Relaxed point defects in MgB7 (Imma)

Each is one defect in a periodic cell, named by the atoms that it adds and removes. Nearby atoms may have rearranged, and its site needn't be the most stable one. Unless it was free, the lattice is the bulk crystal's, which may come from another functional.

One interstitial F atom (B112FMg16), relaxed in PBEsol with the lattice free:
129
Lattice="-5.9472 0 8.0756 5.9591 0 8.0843 17.8595 10.4862 0.0131" pbc="T T T"
B 11.895 7.01 0.231
B 7.41 4.426 0.347
B 1.449 0.799 0.369
B 2.961 1.47 0.93
B 10.967 5.931 1.346
B 16.92 9.796 1.351
Mg 4.42 2.62 2.092
B 2.954 0.843 2.617
B 8.917 4.375 2.613
B 9.838 5.903 2.728
B 15.792 9.824 2.733
Mg 11.939 7.86 2.925
B 5.932 3.802 3.088
B 1.497 0.795 3.667
B 7.451 4.448 3.661
B 14.86 8.753 3.839
B 2.961 1.718 4.236
B 2.961 3.522 4.236
B 8.916 3.509 4.247
B 7.441 6.069 4.4
B 10.378 6.057 4.408
B 13.392 6.082 4.396
B 19.345 9.644 4.4
B 13.394 9.657 4.404
B 16.331 9.669 4.413
Mg 6.603 2.62 4.993
B 11.884 6.732 4.968
B 11.887 8.982 4.972
B 17.838 8.994 4.972
B 2.045 0.633 5.355
B 3.877 0.568 5.378
B -2.069 0.654 5.357
B 7.986 4.606 5.373
B 9.837 4.586 5.366
B 8.911 6.112 5.466
B 14.864 9.615 5.47
F 4.942 2.62 5.681
Mg 10.398 7.858 6.062
Mg 13.372 7.864 6.076
Mg 16.352 7.869 6.066
B 0.916 0.649 6.743
B -0.938 0.653 6.747
B 5.939 6.142 6.678
B 11.89 6.11 6.657
B 11.893 9.585 6.682
B 17.843 9.617 6.661
B 4.987 0.56 6.767
B 6.847 4.604 6.776
B 10.968 4.588 6.756
B 4.987 4.681 6.767
Mg 3.473 2.62 6.936
Mg 9.237 2.62 7.013
B 8.914 6.725 7.157
B 14.867 6.746 7.163
B 14.867 9.002 7.161
B 7.407 6.066 7.726
B 10.426 6.061 7.72
B 13.363 6.059 7.716
B 13.36 9.661 7.73
B 16.38 9.666 7.724
B 19.316 9.667 7.72
B -0.004 1.738 7.858
B 5.945 1.718 7.9
B 5.945 3.523 7.9
B 11.898 6.972 8.289
B 11.901 8.717 8.311
B 17.851 8.754 8.294
B -1.473 0.812 8.437
B 1.463 0.814 8.423
B 4.479 0.783 8.446
B 10.434 4.429 8.446
B 4.479 4.458 8.446
B 7.408 4.442 8.453
B 2.967 1.478 8.991
B 2.967 3.763 8.991
B 8.92 3.771 9.014
Mg 8.961 7.849 9.198
Mg 14.914 7.877 9.203
B 6.866 5.931 9.412
B 10.97 5.903 9.401
B 12.823 5.897 9.397
B 12.819 9.796 9.416
B 16.923 9.824 9.405
B 18.776 9.83 9.401
B 5.947 0.844 9.508
B -0.01 0.864 9.483
B 5.947 4.397 9.508
B 11.897 4.376 9.492
Mg 1.449 2.62 10.045
Mg 4.463 2.62 10.084
Mg 7.419 2.62 10.08
B 2.969 0.866 10.688
B 8.913 4.398 10.701
B 7.988 5.931 10.795
B 9.844 5.918 10.797
B 13.948 5.904 10.796
B 13.941 9.796 10.8
B 15.797 9.809 10.801
B 19.901 9.823 10.8
Mg 11.945 7.866 11.005
B -0.015 1.439 11.164
B 5.94 1.477 11.2
B 5.94 3.764 11.2
B 1.504 0.793 11.737
B -1.524 0.787 11.758
B 4.435 0.817 11.759
B 4.435 4.423 11.759
B 7.456 4.446 11.751
B 10.383 4.454 11.767
B 8.908 7.008 11.903
B 14.866 6.974 11.919
B 14.861 8.719 11.908
B 2.968 1.732 12.322
B 10.378 6.088 12.48
B 16.331 9.639 12.484
B 11.893 6.745 13.052
Mg 6.317 2.62 13.223
B 2.039 0.634 13.449
B 8.004 4.607 13.44
B 9.837 4.673 13.462
B 8.901 6.151 13.526
B 14.854 9.576 13.53
Mg 13.378 7.863 14.156
B 6.875 4.592 14.827
B 0.9 0.637 14.851
B 14.873 8.98 15.243
B 10.437 6.104 15.831
B 16.39 9.623 15.835
B 5.955 3.503 15.942
